Relaxed structures: P4/nmm LaOBr(001) on Immm Sr2PdO3(001)

5 cells of LaOBr(001) on 6 of Sr2PdO3(001), with [100] along [010]; the film is strained by +1.9% and −3.6% in the plane and +1.6% along its normal. The learned potential PET-MAD placed the film on the substrate, for up to three pairs of terminations. DFT then relaxed up to 6 Å on each side of the interface, with the rest of the substrate held and the rest of the film rigid, and the same atoms of each slab alone.

The interface (30 Br, 30 La, 102 O, 24 Pd and 48 Sr atoms), relaxed in r2SCAN+rVV10:
234
Lattice="0 3.9924 0 -21.1102 0 0 0 0 60.48" pbc="T T F"
O -19.349 1.996 6.849
O -15.831 1.996 6.849
O -12.312 1.996 6.849
O -8.794 1.996 6.849
O -5.276 1.996 6.849
O -1.757 1.996 6.849
Sr -17.595 3.991 6.988
Sr -14.077 3.991 6.988
Sr -10.558 3.991 6.988
Sr -7.04 3.991 6.988
Sr -3.522 3.991 6.988
Sr -0.003 3.991 6.988
O -19.357 3.991 8.805
O -15.839 3.991 8.805
O -12.321 3.991 8.805
O -8.802 3.991 8.805
O -5.284 3.991 8.805
O -1.766 3.991 8.805
Pd -19.349 1.994 8.887
Pd -15.83 1.994 8.887
Pd -12.312 1.994 8.887
Pd -8.794 1.994 8.887
Pd -5.275 1.994 8.887
Pd -1.757 1.994 8.887
Sr -17.594 3.992 10.751
Sr -14.076 3.992 10.751
Sr -10.558 3.992 10.751
Sr -7.039 3.992 10.751
Sr -3.521 3.992 10.751
Sr -0.003 3.992 10.751
O -19.35 1.995 10.936
O -15.831 1.995 10.936
O -12.313 1.995 10.936
O -8.795 1.995 10.936
O -5.276 1.995 10.936
O -1.758 1.995 10.936
O -17.592 0 13.215
O -14.073 0 13.215
O -10.555 0 13.215
O -7.037 0 13.215
O -3.518 0 13.215
O 0 0 13.215
Sr -19.351 1.996 13.385
Sr -15.833 1.996 13.385
Sr -12.314 1.996 13.385
Sr -8.796 1.996 13.385
Sr -5.277 1.996 13.385
Sr -1.759 1.996 13.385
Pd -17.592 0 15.264
Pd -14.073 0 15.264
Pd -10.555 0 15.264
Pd -7.037 0 15.264
Pd -3.518 0 15.264
Pd 0 0 15.264
O -17.592 1.996 15.264
O -14.073 1.996 15.264
O -10.555 1.996 15.264
O -7.037 1.996 15.264
O -3.518 1.996 15.264
O 0 1.996 15.264
Sr -19.351 1.996 17.143
Sr -15.833 1.996 17.143
Sr -12.314 1.996 17.143
Sr -8.796 1.996 17.143
Sr -5.277 1.996 17.143
Sr -1.759 1.996 17.143
O -17.592 0 17.313
O -14.073 0 17.313
O -10.555 0 17.313
O -7.037 0 17.313
O -3.518 0 17.313
O 0 0 17.313
O -19.351 1.996 19.605
O -15.833 1.996 19.605
O -12.314 1.996 19.605
O -8.796 1.996 19.605
O -5.277 1.996 19.605
O -1.759 1.996 19.605
Sr -17.592 0 19.774
Sr -14.073 0 19.774
Sr -10.555 0 19.774
Sr -7.037 0 19.774
Sr -3.518 0 19.774
Sr 0 0 19.774
O -19.351 0 21.654
O -15.833 0 21.654
O -12.314 0 21.654
O -8.796 0 21.654
O -5.277 0 21.654
O -1.759 0 21.654
Pd -19.351 1.996 21.654
Pd -15.833 1.996 21.654
Pd -12.314 1.996 21.654
Pd -8.796 1.996 21.654
Pd -5.277 1.996 21.654
Pd -1.759 1.996 21.654
Sr -17.592 0 23.533
Sr -14.073 0 23.533
Sr -10.555 0 23.533
Sr -7.037 0 23.533
Sr -3.518 0 23.533
Sr 0 0 23.533
O -19.351 1.996 23.703
O -15.833 1.996 23.703
O -12.314 1.996 23.703
O -8.796 1.996 23.703
O -5.277 1.996 23.703
O -1.759 1.996 23.703
O -17.569 0.001 25.995
O -14.052 0.001 25.981
O -10.573 0.001 25.971
O -7.061 0.001 25.982
O -3.543 0.001 25.993
O -0.02 0 25.997
Sr -12.305 1.997 26.147
Sr -19.342 1.997 26.165
Sr -15.823 1.997 26.157
Sr -8.789 1.997 26.152
Sr -5.274 1.997 26.156
Sr -1.754 1.997 26.159
Pd -13.997 0.001 28.042
Pd -10.598 0.002 28.03
Pd -7.109 0.002 28.043
Pd -17.518 0.001 28.054
Pd -3.593 0.001 28.055
Pd -0.053 0.001 28.056
O -21.03 1.997 28.073
O -17.649 1.997 28.072
O -14.135 1.998 28.07
O -10.476 1.998 28.072
O -6.943 1.998 28.072
O -3.423 1.998 28.071
Sr -19.336 1.996 29.902
Sr -15.807 1.999 29.909
Sr -12.293 1.998 29.91
Sr -8.8 1.998 29.915
Sr -5.289 1.999 29.915
Sr -1.758 1.997 29.907
O -17.538 0.001 30.1
O -14.015 0.002 30.082
O -10.575 0.002 30.064
O -7.1 0.002 30.082
O -3.582 0.002 30.101
O -0.027 0.001 30.105
Br -14.844 2.007 33.032
Br -10.625 2.007 32.993
Br -6.411 2.007 33.022
Br -19.07 2.008 33.073
Br -2.189 2.008 33.067
La -16.956 0.012 34.588
La -12.735 0.011 34.584
La -8.519 0.011 34.585
La -4.3 0.011 34.588
La -0.074 0.012 34.59
O -19.069 0.012 35.794
O -14.844 0.011 35.789
O -10.627 0.011 35.786
O -6.411 0.011 35.789
O -2.188 0.012 35.794
O -16.955 2.008 35.812
O -12.734 2.008 35.804
O -8.52 2.008 35.804
O -4.301 2.008 35.811
O -0.074 2.008 35.816
La -19.071 2.008 37.017
La -14.848 2.008 37.015
La -10.628 2.008 37.014
La -6.406 2.008 37.016
La -2.185 2.008 37.018
Br -16.961 0.012 38.522
Br -12.739 0.012 38.522
Br -8.517 0.012 38.522
Br -4.295 0.012 38.522
Br -0.072 0.012 38.522
Br -19.072 2.008 40.594
Br -14.85 2.008 40.594
Br -10.628 2.008 40.594
Br -6.406 2.008 40.594
Br -2.184 2.008 40.594
La -16.961 0.011 42.104
La -12.739 0.011 42.104
La -8.517 0.011 42.104
La -4.295 0.011 42.104
La -0.073 0.011 42.104
O -19.072 0.012 43.31
O -14.85 0.012 43.31
O -10.628 0.012 43.31
O -6.406 0.012 43.31
O -2.184 0.012 43.31
O -16.961 2.007 43.327
O -12.739 2.007 43.327
O -8.517 2.007 43.327
O -4.295 2.007 43.327
O -0.073 2.007 43.327
La -19.072 2.008 44.533
La -14.85 2.008 44.533
La -10.628 2.008 44.533
La -6.406 2.008 44.533
La -2.184 2.008 44.533
Br -16.961 0.012 46.044
Br -12.739 0.012 46.044
Br -8.517 0.012 46.044
Br -4.295 0.012 46.044
Br -0.072 0.012 46.044
Br -19.072 2.008 48.116
Br -14.85 2.008 48.116
Br -10.628 2.008 48.116
Br -6.406 2.008 48.116
Br -2.184 2.008 48.116
La -16.96 0.013 49.62
La -12.738 0.013 49.62
La -8.516 0.013 49.62
La -4.294 0.013 49.62
La -0.072 0.013 49.62
O -19.065 0.013 50.832
O -14.843 0.013 50.832
O -10.621 0.013 50.832
O -6.399 0.013 50.832
O -2.177 0.013 50.832
O -16.955 2.01 50.849
O -12.733 2.01 50.849
O -8.511 2.01 50.849
O -4.289 2.01 50.849
O -0.067 2.01 50.849
La -19.07 2.009 52.055
La -14.848 2.009 52.055
La -10.626 2.009 52.055
La -6.404 2.009 52.055
La -2.182 2.009 52.055
Br -16.961 0.016 53.656
Br -12.739 0.016 53.656
Br -8.517 0.016 53.656
Br -4.295 0.016 53.656
Br -0.073 0.016 53.656

The strained slab of P4/nmm LaOBr(001) alone (30 Br, 30 La and 30 O atoms), relaxed in r2SCAN+rVV10:
90
Lattice="0 3.9924 0 -21.1102 0 0 0 0 34.56" pbc="T T F"
Br -19.073 2.008 6.947
Br -14.851 2.009 6.948
Br -10.629 2.008 6.947
Br -6.406 2.009 6.948
Br -2.185 2.008 6.947
La -16.962 0.012 8.547
La -12.74 0.012 8.547
La -8.518 0.012 8.547
La -4.296 0.013 8.547
La -0.074 0.012 8.547
O -19.072 0.012 9.747
O -14.85 0.012 9.747
O -10.628 0.012 9.748
O -6.406 0.012 9.747
O -2.184 0.012 9.748
O -16.961 2.008 9.77
O -12.739 2.008 9.77
O -8.517 2.008 9.77
O -4.295 2.008 9.77
O -0.073 2.008 9.77
La -19.073 2.008 10.972
La -14.851 2.008 10.973
La -10.629 2.008 10.972
La -6.407 2.009 10.972
La -2.185 2.008 10.973
Br -16.962 0.011 12.485
Br -12.74 0.011 12.485
Br -8.518 0.011 12.485
Br -4.296 0.011 12.485
Br -0.074 0.011 12.485
Br -19.073 2.008 14.557
Br -14.851 2.008 14.557
Br -10.629 2.008 14.557
Br -6.407 2.008 14.557
Br -2.185 2.008 14.557
La -16.962 0.011 16.067
La -12.74 0.011 16.067
La -8.518 0.011 16.067
La -4.296 0.011 16.067
La -0.074 0.011 16.067
O -19.073 0.012 17.273
O -14.851 0.012 17.273
O -10.629 0.012 17.273
O -6.407 0.012 17.273
O -2.185 0.012 17.273
O -16.962 2.007 17.29
O -12.74 2.007 17.29
O -8.518 2.007 17.29
O -4.296 2.007 17.29
O -0.074 2.007 17.29
La -19.073 2.008 18.496
La -14.851 2.008 18.496
La -10.629 2.008 18.496
La -6.407 2.008 18.496
La -2.185 2.008 18.496
Br -16.962 0.011 20.007
Br -12.74 0.011 20.007
Br -8.518 0.011 20.007
Br -4.296 0.011 20.007
Br -0.074 0.011 20.007
Br -19.073 2.008 22.078
Br -14.851 2.008 22.078
Br -10.629 2.008 22.078
Br -6.407 2.008 22.078
Br -2.185 2.008 22.078
La -16.962 0.013 23.582
La -12.74 0.013 23.582
La -8.518 0.013 23.582
La -4.296 0.013 23.582
La -0.073 0.013 23.582
O -19.067 0.013 24.794
O -14.845 0.013 24.794
O -10.623 0.013 24.794
O -6.401 0.013 24.794
O -2.178 0.013 24.794
O -16.957 2.009 24.812
O -12.735 2.009 24.812
O -8.512 2.009 24.812
O -4.29 2.009 24.812
O -0.069 2.009 24.812
La -19.072 2.009 26.018
La -14.85 2.009 26.018
La -10.628 2.009 26.018
La -6.406 2.009 26.018
La -2.184 2.009 26.018
Br -16.962 0.015 27.619
Br -12.74 0.015 27.619
Br -8.518 0.015 27.619
Br -4.296 0.015 27.619
Br -0.074 0.015 27.619
